Relaxed structures from a DFT study of RuH2(PF3)4 adsorbed on Ru(0001)

They can include metastable forms and reference structures, such as a clean host or a free molecule. Learned potentials proposed many of the starting structures, and made any amorphous part.

A slab (F12H2P4Ru101), relaxed in rev-vdW-DF2 with the first 50 atoms held:
119
Lattice="13.5531 0 0 -6.7765 11.7373 0 0 0 27.5" pbc="T T F"
Ru 0 1.565 6
Ru 2.711 1.565 6
Ru 5.421 1.565 6
Ru 8.132 1.565 6
Ru 10.842 1.565 6
Ru -1.355 3.912 6
Ru 1.355 3.912 6
Ru 4.066 3.912 6
Ru 6.777 3.912 6
Ru 9.487 3.912 6
Ru -2.711 6.26 6
Ru 0 6.26 6
Ru 2.711 6.26 6
Ru 5.421 6.26 6
Ru 8.132 6.26 6
Ru -4.066 8.607 6
Ru -1.355 8.607 6
Ru 1.355 8.607 6
Ru 4.066 8.607 6
Ru 6.776 8.607 6
Ru -5.421 10.955 6
Ru -2.711 10.955 6
Ru 0 10.955 6
Ru 2.711 10.955 6
Ru 5.421 10.955 6
Ru 1.355 0.782 8.138
Ru 4.066 0.782 8.138
Ru 6.777 0.782 8.138
Ru 9.487 0.782 8.138
Ru 12.198 0.782 8.138
Ru 0 3.13 8.138
Ru 2.711 3.13 8.138
Ru 5.421 3.13 8.138
Ru 8.132 3.13 8.138
Ru 10.843 3.13 8.138
Ru -1.355 5.477 8.138
Ru 1.355 5.477 8.138
Ru 4.066 5.477 8.138
Ru 6.777 5.477 8.138
Ru 9.487 5.477 8.138
Ru -2.711 7.825 8.138
Ru 0 7.825 8.138
Ru 2.711 7.825 8.138
Ru 5.421 7.825 8.138
Ru 8.132 7.825 8.138
Ru -4.066 10.172 8.138
Ru -1.355 10.172 8.138
Ru 1.355 10.172 8.138
Ru 4.066 10.172 8.138
Ru 6.777 10.172 8.138
Ru -2.699 6.273 10.245
Ru 8.136 1.547 10.265
Ru 0.001 1.57 10.269
Ru 2.707 1.559 10.278
Ru 5.419 1.565 10.273
Ru 10.843 1.573 10.286
Ru -1.359 3.901 10.289
Ru 1.351 3.915 10.27
Ru 4.065 3.913 10.275
Ru 6.761 3.918 10.266
Ru 9.493 3.914 10.255
Ru 0.007 6.265 10.279
Ru 2.71 6.255 10.28
Ru 5.418 6.264 10.277
Ru 8.129 6.263 10.268
Ru -4.061 8.608 10.272
Ru -1.353 8.614 10.275
Ru 1.352 8.603 10.276
Ru 4.065 8.61 10.282
Ru 6.777 8.604 10.281
Ru -5.428 10.962 10.271
Ru -2.707 10.953 10.274
Ru -0.008 10.951 10.273
Ru 2.72 10.955 10.273
Ru 5.421 10.956 10.268
Ru 1.394 0.779 12.339
Ru 4.065 0.782 12.339
Ru 6.778 0.769 12.329
Ru 9.459 0.761 12.339
Ru 2.705 3.126 12.336
Ru 5.386 3.113 12.346
Ru 8.103 3.104 12.322
Ru -1.346 5.492 12.345
Ru 1.357 5.472 12.338
Ru 4.054 5.477 12.34
Ru 9.49 5.515 12.307
Ru -2.711 7.835 12.327
Ru 0.004 7.833 12.336
Ru 2.713 7.828 12.338
Ru 5.414 7.812 12.335
Ru 8.135 7.842 12.341
Ru 4.033 10.147 12.34
Ru 6.807 10.141 12.333
Ru -4.062 10.173 12.336
Ru -1.356 10.172 12.345
Ru 1.356 10.169 12.336
Ru 0.037 3.158 12.354
Ru 10.761 3.182 12.402
Ru 6.81 5.471 12.392
Ru 12.211 0.73 12.535
H 12.155 2.364 13.353
H 7.109 4.089 13.658
P 12.429 0.15 14.65
Ru 8.756 4.415 14.576
F -1.619 5.494 14.977
F 6.151 10.448 15.118
F 8.12 7.57 15.398
F -0.117 0.987 15.535
P 10.726 4.589 15.532
F 11.186 0.239 15.617
F 8.529 1.292 15.681
P 7.808 6.045 15.715
F 6.233 6.151 15.76
P 8.034 2.779 15.887
F 11.581 3.299 15.854
F 6.483 2.475 15.951
F -2.788 5.196 16.991
F 8.057 6.128 17.27
F 8.302 2.863 17.441

A slab (F12H2P4Ru101), relaxed in rev-vdW-DF2 with the first 50 atoms held:
119
Lattice="13.5531 0 0 -6.7765 11.7373 0 0 0 27.5" pbc="T T F"
Ru 0 1.565 6
Ru 2.711 1.565 6
Ru 5.421 1.565 6
Ru 8.132 1.565 6
Ru 10.842 1.565 6
Ru -1.355 3.912 6
Ru 1.355 3.912 6
Ru 4.066 3.912 6
Ru 6.777 3.912 6
Ru 9.487 3.912 6
Ru -2.711 6.26 6
Ru 0 6.26 6
Ru 2.711 6.26 6
Ru 5.421 6.26 6
Ru 8.132 6.26 6
Ru -4.066 8.607 6
Ru -1.355 8.607 6
Ru 1.355 8.607 6
Ru 4.066 8.607 6
Ru 6.776 8.607 6
Ru -5.421 10.955 6
Ru -2.711 10.955 6
Ru 0 10.955 6
Ru 2.711 10.955 6
Ru 5.421 10.955 6
Ru 1.355 0.782 8.138
Ru 4.066 0.782 8.138
Ru 6.777 0.782 8.138
Ru 9.487 0.782 8.138
Ru 12.198 0.782 8.138
Ru 0 3.13 8.138
Ru 2.711 3.13 8.138
Ru 5.421 3.13 8.138
Ru 8.132 3.13 8.138
Ru 10.843 3.13 8.138
Ru -1.355 5.477 8.138
Ru 1.355 5.477 8.138
Ru 4.066 5.477 8.138
Ru 6.777 5.477 8.138
Ru 9.487 5.477 8.138
Ru -2.711 7.825 8.138
Ru 0 7.825 8.138
Ru 2.711 7.825 8.138
Ru 5.421 7.825 8.138
Ru 8.132 7.825 8.138
Ru -4.066 10.172 8.138
Ru -1.355 10.172 8.138
Ru 1.355 10.172 8.138
Ru 4.066 10.172 8.138
Ru 6.777 10.172 8.138
Ru 0 1.565 10.272
Ru 2.707 1.565 10.274
Ru 5.422 1.569 10.273
Ru 8.132 1.574 10.288
Ru 10.836 1.566 10.274
Ru -1.356 3.913 10.278
Ru 1.353 3.914 10.274
Ru 4.066 3.911 10.278
Ru 6.78 3.91 10.287
Ru 9.479 3.91 10.289
Ru -2.714 6.259 10.276
Ru -0.001 6.26 10.274
Ru 2.709 6.261 10.274
Ru 5.421 6.261 10.277
Ru 8.132 6.258 10.27
Ru -4.067 8.61 10.273
Ru -1.356 8.608 10.274
Ru 1.355 8.608 10.274
Ru 4.064 8.607 10.275
Ru 6.774 8.61 10.272
Ru -5.423 10.955 10.275
Ru -2.714 10.954 10.272
Ru -0.002 10.955 10.276
Ru 2.71 10.959 10.278
Ru 5.422 10.955 10.275
Ru 1.354 0.783 12.342
Ru 4.061 0.782 12.337
Ru 6.765 0.765 12.332
Ru 9.498 0.763 12.34
Ru 12.199 0.779 12.338
Ru 0.003 3.127 12.338
Ru 2.711 3.128 12.34
Ru 5.397 3.131 12.338
Ru 10.861 3.126 12.336
Ru -1.348 5.485 12.334
Ru 1.355 5.477 12.341
Ru 4.061 5.479 12.338
Ru 6.77 5.495 12.333
Ru 9.489 5.5 12.335
Ru -2.713 7.824 12.338
Ru -0.002 7.825 12.34
Ru 2.711 7.825 12.341
Ru 5.422 7.827 12.338
Ru 8.133 7.829 12.336
Ru -4.066 10.173 12.341
Ru -1.362 10.168 12.335
Ru 1.359 10.164 12.335
Ru 4.066 10.176 12.342
Ru 6.776 10.172 12.342
Ru 8.122 3.131 12.456
H 8.001 2.949 14.408
F 6.72 0.143 15.179
F 11.116 3.298 15.197
F 10.174 5.482 15.527
F 7.042 6.179 15.48
F 5.138 4.733 15.673
F 4.94 1.641 15.752
P 9.998 4.008 16.04
P 6.444 1.374 16.11
H 8.952 1.692 16.05
Ru 7.984 3.016 16.177
P 6.614 4.847 16.199
F 6.22 0.571 17.445
F 10.817 4.14 17.378
F 6.285 5.473 17.613
P 8.082 2.919 18.415
F 8.925 1.78 19.09
F 6.748 2.739 19.229
F 8.661 4.144 19.212

A slab (F12H2P4Ru101), relaxed in rev-vdW-DF2 with the first 50 atoms held:
119
Lattice="13.5531 0 0 -6.7765 11.7373 0 0 0 27.5" pbc="T T F"
Ru 0 1.565 6
Ru 2.711 1.565 6
Ru 5.421 1.565 6
Ru 8.132 1.565 6
Ru 10.842 1.565 6
Ru -1.355 3.912 6
Ru 1.355 3.912 6
Ru 4.066 3.912 6
Ru 6.777 3.912 6
Ru 9.487 3.912 6
Ru -2.711 6.26 6
Ru 0 6.26 6
Ru 2.711 6.26 6
Ru 5.421 6.26 6
Ru 8.132 6.26 6
Ru -4.066 8.607 6
Ru -1.355 8.607 6
Ru 1.355 8.607 6
Ru 4.066 8.607 6
Ru 6.776 8.607 6
Ru -5.421 10.955 6
Ru -2.711 10.955 6
Ru 0 10.955 6
Ru 2.711 10.955 6
Ru 5.421 10.955 6
Ru 1.355 0.782 8.138
Ru 4.066 0.782 8.138
Ru 6.777 0.782 8.138
Ru 9.487 0.782 8.138
Ru 12.198 0.782 8.138
Ru 0 3.13 8.138
Ru 2.711 3.13 8.138
Ru 5.421 3.13 8.138
Ru 8.132 3.13 8.138
Ru 10.843 3.13 8.138
Ru -1.355 5.477 8.138
Ru 1.355 5.477 8.138
Ru 4.066 5.477 8.138
Ru 6.777 5.477 8.138
Ru 9.487 5.477 8.138
Ru -2.711 7.825 8.138
Ru 0 7.825 8.138
Ru 2.711 7.825 8.138
Ru 5.421 7.825 8.138
Ru 8.132 7.825 8.138
Ru -4.066 10.172 8.138
Ru -1.355 10.172 8.138
Ru 1.355 10.172 8.138
Ru 4.066 10.172 8.138
Ru 6.777 10.172 8.138
Ru -0.004 1.566 10.281
Ru 2.712 1.569 10.276
Ru 5.422 1.568 10.276
Ru 8.133 1.568 10.282
Ru 10.842 1.557 10.271
Ru -1.354 3.917 10.275
Ru 1.358 3.915 10.273
Ru 4.065 3.911 10.277
Ru 6.773 3.91 10.276
Ru 9.486 3.914 10.271
Ru 8.134 6.243 10.257
Ru -2.709 6.26 10.283
Ru -0.002 6.256 10.272
Ru 2.706 6.26 10.281
Ru 5.418 6.258 10.277
Ru -4.059 8.607 10.259
Ru -1.36 8.603 10.277
Ru 1.36 8.611 10.272
Ru 4.067 8.608 10.271
Ru 6.763 8.614 10.273
Ru -5.431 10.955 10.27
Ru -2.7 10.96 10.255
Ru 0.002 10.954 10.281
Ru 2.71 10.956 10.266
Ru 5.42 10.955 10.279
Ru 1.369 0.799 12.338
Ru 4.077 0.779 12.334
Ru 6.769 0.791 12.337
Ru 9.473 0.811 12.336
Ru -0.005 3.131 12.337
Ru 2.709 3.136 12.339
Ru 5.425 3.132 12.341
Ru 8.133 3.134 12.339
Ru 10.848 3.127 12.335
Ru 9.487 5.441 12.35
Ru -1.345 5.47 12.342
Ru 1.353 5.479 12.341
Ru 4.067 5.468 12.34
Ru 6.771 5.471 12.333
Ru 0.002 7.816 12.337
Ru 2.691 7.795 12.336
Ru 5.42 7.789 12.34
Ru 8.086 7.81 12.328
Ru -4.053 10.222 12.323
Ru -1.342 10.178 12.339
Ru 1.321 10.17 12.332
Ru 12.203 0.851 12.36
Ru -2.699 7.839 12.376
Ru 6.858 10.13 12.388
Ru 4.029 10.156 12.543
H 5.48 10.968 13.334
H -4.107 7.195 13.548
Ru -4.361 8.866 14.56
P 3.455 9.916 14.658
F 1.207 0.208 15.182
F 2.126 10.558 15.245
F 3.264 8.483 15.309
F 3.57 0.075 15.52
P -4.464 10.849 15.511
F 6.155 8.056 15.615
F -1.251 9.023 15.64
F -2.103 6.792 15.744
F 4.438 10.502 15.747
F 7.66 6.221 15.79
P 7.706 7.802 15.808
P -2.637 8.276 15.792
F -4.7 10.852 17.075
F 7.737 7.992 17.373
F -2.749 8.403 17.36

A slab (F12H2P4Ru101), relaxed in rev-vdW-DF2 with the first 50 atoms held:
119
Lattice="13.5531 0 0 -6.7765 11.7373 0 0 0 27.5" pbc="T T F"
Ru 0 1.565 6
Ru 2.711 1.565 6
Ru 5.421 1.565 6
Ru 8.132 1.565 6
Ru 10.842 1.565 6
Ru -1.355 3.912 6
Ru 1.355 3.912 6
Ru 4.066 3.912 6
Ru 6.777 3.912 6
Ru 9.487 3.912 6
Ru -2.711 6.26 6
Ru 0 6.26 6
Ru 2.711 6.26 6
Ru 5.421 6.26 6
Ru 8.132 6.26 6
Ru -4.066 8.607 6
Ru -1.355 8.607 6
Ru 1.355 8.607 6
Ru 4.066 8.607 6
Ru 6.776 8.607 6
Ru -5.421 10.955 6
Ru -2.711 10.955 6
Ru 0 10.955 6
Ru 2.711 10.955 6
Ru 5.421 10.955 6
Ru 1.355 0.782 8.138
Ru 4.066 0.782 8.138
Ru 6.777 0.782 8.138
Ru 9.487 0.782 8.138
Ru 12.198 0.782 8.138
Ru 0 3.13 8.138
Ru 2.711 3.13 8.138
Ru 5.421 3.13 8.138
Ru 8.132 3.13 8.138
Ru 10.843 3.13 8.138
Ru -1.355 5.477 8.138
Ru 1.355 5.477 8.138
Ru 4.066 5.477 8.138
Ru 6.777 5.477 8.138
Ru 9.487 5.477 8.138
Ru -2.711 7.825 8.138
Ru 0 7.825 8.138
Ru 2.711 7.825 8.138
Ru 5.421 7.825 8.138
Ru 8.132 7.825 8.138
Ru -4.066 10.172 8.138
Ru -1.355 10.172 8.138
Ru 1.355 10.172 8.138
Ru 4.066 10.172 8.138
Ru 6.777 10.172 8.138
Ru -0.005 1.563 10.273
Ru 2.714 1.569 10.275
Ru 5.425 1.565 10.28
Ru 8.126 1.57 10.28
Ru 10.851 1.569 10.273
Ru -1.359 3.914 10.277
Ru 1.351 3.911 10.282
Ru 4.067 3.914 10.274
Ru 6.781 3.91 10.268
Ru 9.488 3.912 10.271
Ru -2.714 6.261 10.278
Ru -0.002 6.255 10.282
Ru 2.71 6.26 10.279
Ru 5.421 6.253 10.265
Ru 8.126 6.26 10.281
Ru -4.067 8.607 10.272
Ru -1.36 8.598 10.272
Ru 1.354 8.611 10.266
Ru 4.066 8.611 10.27
Ru 6.777 8.611 10.273
Ru -5.427 10.95 10.277
Ru -2.723 10.965 10.274
Ru 0.01 10.963 10.26
Ru 2.715 10.951 10.263
Ru 5.423 10.954 10.275
Ru 1.353 0.78 12.336
Ru 4.033 0.767 12.342
Ru 9.513 0.778 12.337
Ru 12.204 0.781 12.333
Ru -0.005 3.125 12.337
Ru 2.66 3.121 12.341
Ru 10.829 3.13 12.336
Ru -1.362 5.471 12.34
Ru 1.345 5.481 12.335
Ru 4.042 5.532 12.339
Ru 6.794 5.505 12.335
Ru 9.484 5.476 12.339
Ru -2.729 7.807 12.337
Ru 0.005 7.805 12.34
Ru 2.718 7.824 12.336
Ru 5.422 7.825 12.334
Ru 8.127 7.823 12.339
Ru -4.087 10.172 12.333
Ru -1.37 10.155 12.334
Ru 1.379 10.163 12.347
Ru 4.07 10.158 12.334
Ru 6.775 10.172 12.343
Ru 6.788 0.737 12.391
Ru 8.171 3.14 12.355
Ru 5.368 3.169 12.537
H 6.758 2.336 13.368
H -1.289 9.677 14.037
P 4.737 3.612 14.602
Ru 0.042 10.752 14.629
F 9.815 0.448 15.059
F 3.267 3.279 15.124
F 4.814 5.075 15.22
F 3.952 0.419 15.52
F 0.136 7.572 15.451
P 8.304 0.348 15.574
F 8.061 1.895 15.745
F 2.284 8.59 15.725
F 5.508 2.892 15.779
P 0.757 9.001 15.75
P -1.605 11.266 16.011
F -2.47 10.073 16.582
F 8.663 0.047 17.083
F 0.581 8.965 17.32
F 5.443 0.271 17.376

A slab (F12H2P4Ru101), relaxed in rev-vdW-DF2 with the first 50 atoms held:
119
Lattice="13.5531 0 0 -6.7765 11.7373 0 0 0 27.5" pbc="T T F"
Ru 0 1.565 6
Ru 2.711 1.565 6
Ru 5.421 1.565 6
Ru 8.132 1.565 6
Ru 10.842 1.565 6
Ru -1.355 3.912 6
Ru 1.355 3.912 6
Ru 4.066 3.912 6
Ru 6.777 3.912 6
Ru 9.487 3.912 6
Ru -2.711 6.26 6
Ru 0 6.26 6
Ru 2.711 6.26 6
Ru 5.421 6.26 6
Ru 8.132 6.26 6
Ru -4.066 8.607 6
Ru -1.355 8.607 6
Ru 1.355 8.607 6
Ru 4.066 8.607 6
Ru 6.776 8.607 6
Ru -5.421 10.955 6
Ru -2.711 10.955 6
Ru 0 10.955 6
Ru 2.711 10.955 6
Ru 5.421 10.955 6
Ru 1.355 0.782 8.138
Ru 4.066 0.782 8.138
Ru 6.777 0.782 8.138
Ru 9.487 0.782 8.138
Ru 12.198 0.782 8.138
Ru 0 3.13 8.138
Ru 2.711 3.13 8.138
Ru 5.421 3.13 8.138
Ru 8.132 3.13 8.138
Ru 10.843 3.13 8.138
Ru -1.355 5.477 8.138
Ru 1.355 5.477 8.138
Ru 4.066 5.477 8.138
Ru 6.777 5.477 8.138
Ru 9.487 5.477 8.138
Ru -2.711 7.825 8.138
Ru 0 7.825 8.138
Ru 2.711 7.825 8.138
Ru 5.421 7.825 8.138
Ru 8.132 7.825 8.138
Ru -4.066 10.172 8.138
Ru -1.355 10.172 8.138
Ru 1.355 10.172 8.138
Ru 4.066 10.172 8.138
Ru 6.777 10.172 8.138
Ru -0.02 1.554 10.298
Ru 2.713 1.564 10.277
Ru 5.419 1.564 10.276
Ru 8.142 1.568 10.285
Ru 10.858 1.575 10.263
Ru -1.376 3.901 10.297
Ru 1.351 3.91 10.271
Ru 4.061 3.91 10.271
Ru 6.77 3.911 10.271
Ru 9.491 3.906 10.282
Ru -2.701 6.265 10.265
Ru -0.001 6.263 10.277
Ru 2.706 6.258 10.271
Ru 5.414 6.258 10.278
Ru 8.123 6.27 10.266
Ru -4.067 8.609 10.255
Ru -1.355 8.613 10.274
Ru 1.354 8.607 10.276
Ru 4.06 8.604 10.271
Ru 6.781 8.598 10.267
Ru -5.413 10.963 10.265
Ru -2.707 10.954 10.274
Ru 0 10.955 10.266
Ru 2.715 10.964 10.288
Ru 5.417 10.961 10.28
Ru 1.404 0.787 12.34
Ru 4.074 0.782 12.34
Ru 6.767 0.779 12.334
Ru 2.703 3.123 12.337
Ru 5.416 3.129 12.335
Ru 8.067 3.116 12.333
Ru -1.325 5.513 12.34
Ru 1.345 5.473 12.336
Ru 4.06 5.473 12.336
Ru 6.74 5.49 12.32
Ru 9.475 5.535 12.306
Ru 0.002 7.832 12.338
Ru 2.706 7.812 12.333
Ru 5.418 7.785 12.319
Ru 8.13 7.826 12.314
Ru -2.702 7.852 12.323
Ru 4.018 10.127 12.335
Ru 6.825 10.141 12.308
Ru -4.04 10.167 12.325
Ru -1.349 10.175 12.34
Ru 1.343 10.166 12.333
Ru 9.486 0.784 12.383
Ru 0.052 3.158 12.352
Ru 12.291 0.659 12.565
Ru 10.773 3.273 12.598
H 12.195 2.336 13.399
H 9.538 0.776 14.128
F 9.38 5.438 14.474
F 6.684 10.137 14.487
P 9.888 3.764 14.726
Ru 11.001 1.62 14.822
P 5.427 11.332 14.757
F 4.352 10.13 14.929
F 8.354 3.426 15.099
F -0.507 4.041 15.816
F 0.563 1.942 15.869
P -0.891 2.528 16.022
F 10.385 4.333 16.146
F 8.312 0.593 16.346
F 6.016 11.324 16.257
P 9.798 1.043 16.589
F 3.472 11.575 17.492
F -0.982 2.518 17.589
F 9.54 2.084 17.737
